Relaxed surfaces of Ti6ON (P-31c)

Miller indices refer to the conventional cell with roughly a = 5.2 Å, c = 9.5 Å. A slab's termination, or an adsorbate's site, needn't be the most stable one. Unless it was free, the lattice is the bulk crystal's, which may come from another functional.

A (11-22) slab (8 N, 8 O and 48 Ti atoms), relaxed in RPBE:
64
Lattice="9.027 0 0 0 10.8995 0 0 0 21.9618" pbc="T T F"
N 0.002 2.103 7.416
O 3.026 2.1 7.391
O 1.488 7.549 7.391
N 4.511 7.552 7.416
Ti 4.524 0.582 7.508
Ti 7.571 0.612 7.467
Ti 1.483 0.7 7.482
Ti 9.017 6.032 7.508
Ti 3.03 6.15 7.482
Ti 5.969 6.062 7.467
Ti 1.467 3.549 7.816
Ti 4.44 3.578 7.799
Ti 7.635 3.561 7.771
Ti 0.074 9.028 7.799
Ti 3.047 8.999 7.816
Ti 5.905 9.01 7.771
Ti 3.046 1.824 9.655
Ti 9.005 1.837 9.655
Ti 6.005 1.873 9.678
Ti 1.468 7.274 9.655
Ti 4.536 7.287 9.655
Ti 7.535 7.322 9.678
N 4.513 3.353 9.827
O 7.524 3.356 9.846
N 0.001 8.803 9.827
O 6.016 8.806 9.846
Ti 6.006 4.846 9.951
Ti 3.061 4.853 10.012
Ti 1.453 10.302 10.012
Ti 7.535 10.296 9.951
Ti 8.982 4.871 10.062
Ti 4.558 10.321 10.062
Ti 4.469 3.07 11.9
Ti 7.574 3.089 11.95
Ti 0.045 8.52 11.9
Ti 5.966 8.539 11.95
Ti 1.492 3.096 12.011
Ti 3.021 8.546 12.011
O 3.01 4.586 12.115
N 9.026 4.589 12.135
O 1.503 10.035 12.115
N 4.514 10.039 12.135
Ti 3.022 0.619 12.283
Ti 0.022 0.655 12.306
Ti 5.981 0.668 12.307
Ti 1.492 6.069 12.283
Ti 4.491 6.105 12.306
Ti 7.559 6.118 12.307
Ti 5.98 4.393 14.146
Ti 7.56 9.843 14.146
Ti 3.121 4.381 14.191
Ti 8.953 4.364 14.162
Ti 1.392 9.831 14.191
Ti 4.587 9.814 14.162
N 9.024 0.389 14.546
Ti 7.544 1.792 14.48
Ti 1.456 1.88 14.495
Ti 4.503 1.91 14.454
N 4.516 5.839 14.546
Ti 5.997 7.242 14.48
Ti 3.058 7.33 14.495
Ti 0.01 7.36 14.454
O 6.001 0.393 14.571
O 7.539 5.842 14.571

A (11-22) slab with H added as an adsorbate (1 H, 8 N, 8 O and 48 Ti atoms), relaxed in RPBE with the first 32 atoms held:
65
Lattice="9.027 0 0 0 10.8995 0 0 0 21.9618" pbc="T T F"
O 3.026 2.1 6.141
O 1.488 7.549 6.141
Ti 7.571 0.612 6.217
Ti 1.483 0.7 6.232
N 0.002 2.103 6.166
Ti 3.03 6.15 6.232
Ti 5.969 6.062 6.217
N 4.511 7.552 6.166
Ti 4.524 0.582 6.258
Ti 9.017 6.032 6.258
Ti 4.44 3.578 6.549
Ti 7.635 3.561 6.521
Ti 0.074 9.028 6.549
Ti 5.905 9.01 6.521
Ti 1.467 3.549 6.566
Ti 3.047 8.999 6.566
Ti 3.046 1.824 8.405
Ti 9.005 1.837 8.405
Ti 6.005 1.873 8.428
Ti 1.468 7.274 8.405
Ti 4.536 7.287 8.405
Ti 7.535 7.322 8.428
N 4.513 3.353 8.577
O 7.524 3.356 8.596
N 0.001 8.803 8.577
O 6.016 8.806 8.596
Ti 6.006 4.846 8.701
Ti 7.535 10.296 8.701
Ti 3.061 4.853 8.762
Ti 8.982 4.871 8.812
Ti 1.453 10.302 8.762
Ti 4.558 10.321 8.812
Ti 4.472 3.067 10.652
Ti 7.572 3.095 10.693
Ti 0.047 8.522 10.65
Ti 5.968 8.543 10.7
Ti 1.493 3.096 10.768
Ti 3.02 8.548 10.761
N 0.004 4.59 10.884
O 3.017 4.587 10.879
O 1.503 10.037 10.865
N 4.515 10.038 10.885
Ti 3.021 0.614 11.031
Ti 1.502 6.065 11.036
Ti 4.503 6.107 11.048
Ti 0.021 0.657 11.056
Ti 5.983 0.667 11.054
Ti 7.568 6.122 11.061
Ti 3.139 4.361 12.949
Ti 5.983 4.393 12.885
Ti 8.93 4.364 12.904
Ti 1.393 9.836 12.941
Ti 4.585 9.814 12.913
Ti 7.563 9.852 12.895
Ti 7.539 1.806 13.226
Ti 4.499 1.895 13.227
Ti 5.996 7.245 13.228
Ti 3.052 7.324 13.242
Ti 0.011 7.367 13.206
O 5.993 0.414 13.311
N 9.025 0.408 13.288
Ti 1.466 1.863 13.257
N 4.512 5.84 13.275
O 7.536 5.848 13.324
H 3.004 2.801 14.144

A (11-22) slab with H added as an adsorbate (1 H, 8 N, 8 O and 48 Ti atoms), relaxed in RPBE with the first 32 atoms held:
65
Lattice="9.027 0 0 0 10.8995 0 0 0 21.9618" pbc="T T F"
O 3.026 2.1 6.141
O 1.488 7.549 6.141
Ti 7.571 0.612 6.217
Ti 1.483 0.7 6.232
N 0.002 2.103 6.166
Ti 3.03 6.15 6.232
Ti 5.969 6.062 6.217
N 4.511 7.552 6.166
Ti 4.524 0.582 6.258
Ti 9.017 6.032 6.258
Ti 4.44 3.578 6.549
Ti 7.635 3.561 6.521
Ti 0.074 9.028 6.549
Ti 5.905 9.01 6.521
Ti 1.467 3.549 6.566
Ti 3.047 8.999 6.566
Ti 3.046 1.824 8.405
Ti 9.005 1.837 8.405
Ti 6.005 1.873 8.428
Ti 1.468 7.274 8.405
Ti 4.536 7.287 8.405
Ti 7.535 7.322 8.428
N 4.513 3.353 8.577
O 7.524 3.356 8.596
N 0.001 8.803 8.577
O 6.016 8.806 8.596
Ti 6.006 4.846 8.701
Ti 7.535 10.296 8.701
Ti 3.061 4.853 8.762
Ti 8.982 4.871 8.812
Ti 1.453 10.302 8.762
Ti 4.558 10.321 8.812
Ti 4.47 3.071 10.65
Ti 7.577 3.088 10.699
Ti 0.029 8.528 10.651
Ti 5.979 8.551 10.688
Ti 1.493 3.096 10.762
Ti 3.018 8.555 10.767
N 0.002 4.589 10.883
O 3.013 4.588 10.864
O 1.494 10.039 10.882
N 4.511 10.039 10.899
Ti 3.016 0.622 11.033
Ti 1.493 6.072 11.023
Ti 0.016 0.657 11.057
Ti 5.985 0.657 11.068
Ti 4.488 6.118 11.058
Ti 7.56 6.115 11.052
Ti 3.121 4.388 12.938
Ti 5.981 4.4 12.884
Ti 8.957 4.366 12.914
Ti 4.63 9.77 12.929
Ti 1.395 9.83 12.957
Ti 7.526 9.85 13.003
Ti 7.558 1.807 13.227
Ti 1.459 1.883 13.246
Ti 4.493 1.908 13.193
Ti 0.031 7.346 13.191
Ti 3.041 7.315 13.239
N 9.024 0.378 13.297
O 5.988 0.475 13.309
N 4.522 5.853 13.291
O 7.542 5.852 13.317
Ti 6.011 7.249 13.251
H 6.084 8.955 14.053

A (11-22) slab with OH added as an adsorbate (1 H, 8 N, 9 O and 48 Ti atoms), relaxed in RPBE with the first 32 atoms held:
66
Lattice="9.027 0 0 0 10.8995 0 0 0 21.9618" pbc="T T F"
O 3.026 2.1 6.141
O 1.488 7.549 6.141
Ti 7.571 0.612 6.217
Ti 1.483 0.7 6.232
N 0.002 2.103 6.166
Ti 3.03 6.15 6.232
Ti 5.969 6.062 6.217
N 4.511 7.552 6.166
Ti 4.524 0.582 6.258
Ti 9.017 6.032 6.258
Ti 4.44 3.578 6.549
Ti 7.635 3.561 6.521
Ti 0.074 9.028 6.549
Ti 5.905 9.01 6.521
Ti 1.467 3.549 6.566
Ti 3.047 8.999 6.566
Ti 3.046 1.824 8.405
Ti 9.005 1.837 8.405
Ti 6.005 1.873 8.428
Ti 1.468 7.274 8.405
Ti 4.536 7.287 8.405
Ti 7.535 7.322 8.428
N 4.513 3.353 8.577
O 7.524 3.356 8.596
N 0.001 8.803 8.577
O 6.016 8.806 8.596
Ti 6.006 4.846 8.701
Ti 7.535 10.296 8.701
Ti 3.061 4.853 8.762
Ti 8.982 4.871 8.812
Ti 1.453 10.302 8.762
Ti 4.558 10.321 8.812
Ti 4.466 3.073 10.648
Ti 7.572 3.092 10.695
Ti 0.047 8.516 10.658
Ti 5.966 8.543 10.695
Ti 1.492 3.098 10.757
Ti 3.021 8.547 10.78
O 3.007 4.587 10.866
N 9.025 4.589 10.884
O 1.499 10.041 10.875
N 4.505 10.037 10.875
Ti 3.013 0.616 11.035
Ti 0.014 0.659 11.042
Ti 5.968 0.674 11.057
Ti 1.49 6.07 11.052
Ti 4.49 6.105 11.055
Ti 7.554 6.116 11.052
Ti 7.542 9.835 12.84
Ti 8.946 4.35 12.906
Ti 3.125 4.367 12.936
Ti 5.976 4.397 12.885
Ti 1.365 9.821 12.936
Ti 4.64 9.811 12.891
Ti 7.545 1.791 13.224
Ti 1.466 1.863 13.236
Ti 4.502 1.911 13.204
Ti 5.991 7.26 13.229
O 6.008 0.401 13.318
N 9.022 0.382 13.266
N 4.516 5.841 13.284
O 7.531 5.852 13.303
Ti 3.078 7.298 13.28
Ti 8.989 7.326 13.252
O 1.524 8.163 14.363
H 1.504 8.351 15.317

A (11-22) slab with Cl added as an adsorbate (1 Cl, 8 N, 8 O and 48 Ti atoms), relaxed in RPBE with the first 32 atoms held:
65
Lattice="9.027 0 0 0 10.8995 0 0 0 21.9618" pbc="T T F"
O 3.026 2.1 6.141
O 1.488 7.549 6.141
Ti 7.571 0.612 6.217
Ti 1.483 0.7 6.232
N 0.002 2.103 6.166
Ti 3.03 6.15 6.232
Ti 5.969 6.062 6.217
N 4.511 7.552 6.166
Ti 4.524 0.582 6.258
Ti 9.017 6.032 6.258
Ti 4.44 3.578 6.549
Ti 7.635 3.561 6.521
Ti 0.074 9.028 6.549
Ti 5.905 9.01 6.521
Ti 1.467 3.549 6.566
Ti 3.047 8.999 6.566
Ti 3.046 1.824 8.405
Ti 9.005 1.837 8.405
Ti 6.005 1.873 8.428
Ti 1.468 7.274 8.405
Ti 4.536 7.287 8.405
Ti 7.535 7.322 8.428
N 4.513 3.353 8.577
O 7.524 3.356 8.596
N 0.001 8.803 8.577
O 6.016 8.806 8.596
Ti 6.006 4.846 8.701
Ti 7.535 10.296 8.701
Ti 3.061 4.853 8.762
Ti 8.982 4.871 8.812
Ti 1.453 10.302 8.762
Ti 4.558 10.321 8.812
Ti 4.466 3.068 10.646
Ti 1.494 3.1 10.749
Ti 7.573 3.093 10.693
Ti 0.044 8.518 10.654
Ti 5.969 8.542 10.691
Ti 3.02 8.545 10.792
N 0.002 4.589 10.884
O 3.009 4.586 10.864
O 1.496 10.036 10.874
N 4.507 10.035 10.879
Ti 3.008 0.612 11.043
Ti 0.012 0.662 11.044
Ti 7.558 6.116 11.05
Ti 5.967 0.673 11.059
Ti 1.492 6.069 11.061
Ti 4.494 6.102 11.053
Ti 3.131 4.36 12.93
Ti 5.982 4.391 12.881
Ti 8.947 4.351 12.903
Ti 4.638 9.803 12.893
Ti 7.549 9.837 12.853
Ti 1.359 9.854 12.936
Ti 7.533 1.795 13.227
Ti 1.46 1.871 13.226
Ti 4.5 1.914 13.206
Ti 5.998 7.26 13.219
O 6.003 0.4 13.321
N 9.01 0.401 13.268
N 4.532 5.828 13.283
O 7.535 5.848 13.306
Ti 3.121 7.282 13.306
Ti 8.968 7.343 13.259
Cl 1.545 8.242 14.952

A (11-22) slab with Cl added as an adsorbate (1 Cl, 8 N, 8 O and 48 Ti atoms), relaxed in RPBE with the first 32 atoms held:
65
Lattice="9.027 0 0 0 10.8995 0 0 0 21.9618" pbc="T T F"
O 3.026 2.1 6.141
O 1.488 7.549 6.141
Ti 7.571 0.612 6.217
Ti 1.483 0.7 6.232
N 0.002 2.103 6.166
Ti 3.03 6.15 6.232
Ti 5.969 6.062 6.217
N 4.511 7.552 6.166
Ti 4.524 0.582 6.258
Ti 9.017 6.032 6.258
Ti 4.44 3.578 6.549
Ti 7.635 3.561 6.521
Ti 0.074 9.028 6.549
Ti 5.905 9.01 6.521
Ti 1.467 3.549 6.566
Ti 3.047 8.999 6.566
Ti 3.046 1.824 8.405
Ti 9.005 1.837 8.405
Ti 6.005 1.873 8.428
Ti 1.468 7.274 8.405
Ti 4.536 7.287 8.405
Ti 7.535 7.322 8.428
N 4.513 3.353 8.577
O 7.524 3.356 8.596
N 0.001 8.803 8.577
O 6.016 8.806 8.596
Ti 6.006 4.846 8.701
Ti 7.535 10.296 8.701
Ti 3.061 4.853 8.762
Ti 8.982 4.871 8.812
Ti 1.453 10.302 8.762
Ti 4.558 10.321 8.812
Ti 4.472 3.075 10.654
Ti 7.573 3.097 10.698
Ti 0.047 8.527 10.652
Ti 5.961 8.547 10.705
Ti 1.493 3.097 10.78
Ti 3.021 8.557 10.778
O 3.011 4.584 10.864
N 9.025 4.592 10.887
O 1.497 10.041 10.88
N 4.513 10.044 10.899
Ti 3.016 0.622 10.989
Ti 5.972 0.678 11.047
Ti 1.497 6.065 11.031
Ti 0.026 0.667 11.05
Ti 4.499 6.096 11.052
Ti 7.563 6.124 11.055
Ti 3.117 4.385 12.939
Ti 5.986 4.404 12.9
Ti 8.959 4.37 12.917
Ti 4.546 9.853 12.943
Ti 7.553 9.857 12.886
Ti 1.433 9.859 12.97
Ti 7.538 1.807 13.216
Ti 4.463 1.884 13.215
Ti 5.993 7.25 13.223
Ti 3.06 7.321 13.236
Ti 0.027 7.367 13.193
O 6.033 0.4 13.29
N 8.999 0.396 13.259
Ti 1.474 1.842 13.282
N 4.522 5.842 13.291
O 7.551 5.858 13.318
Cl 3.044 0.291 14.781
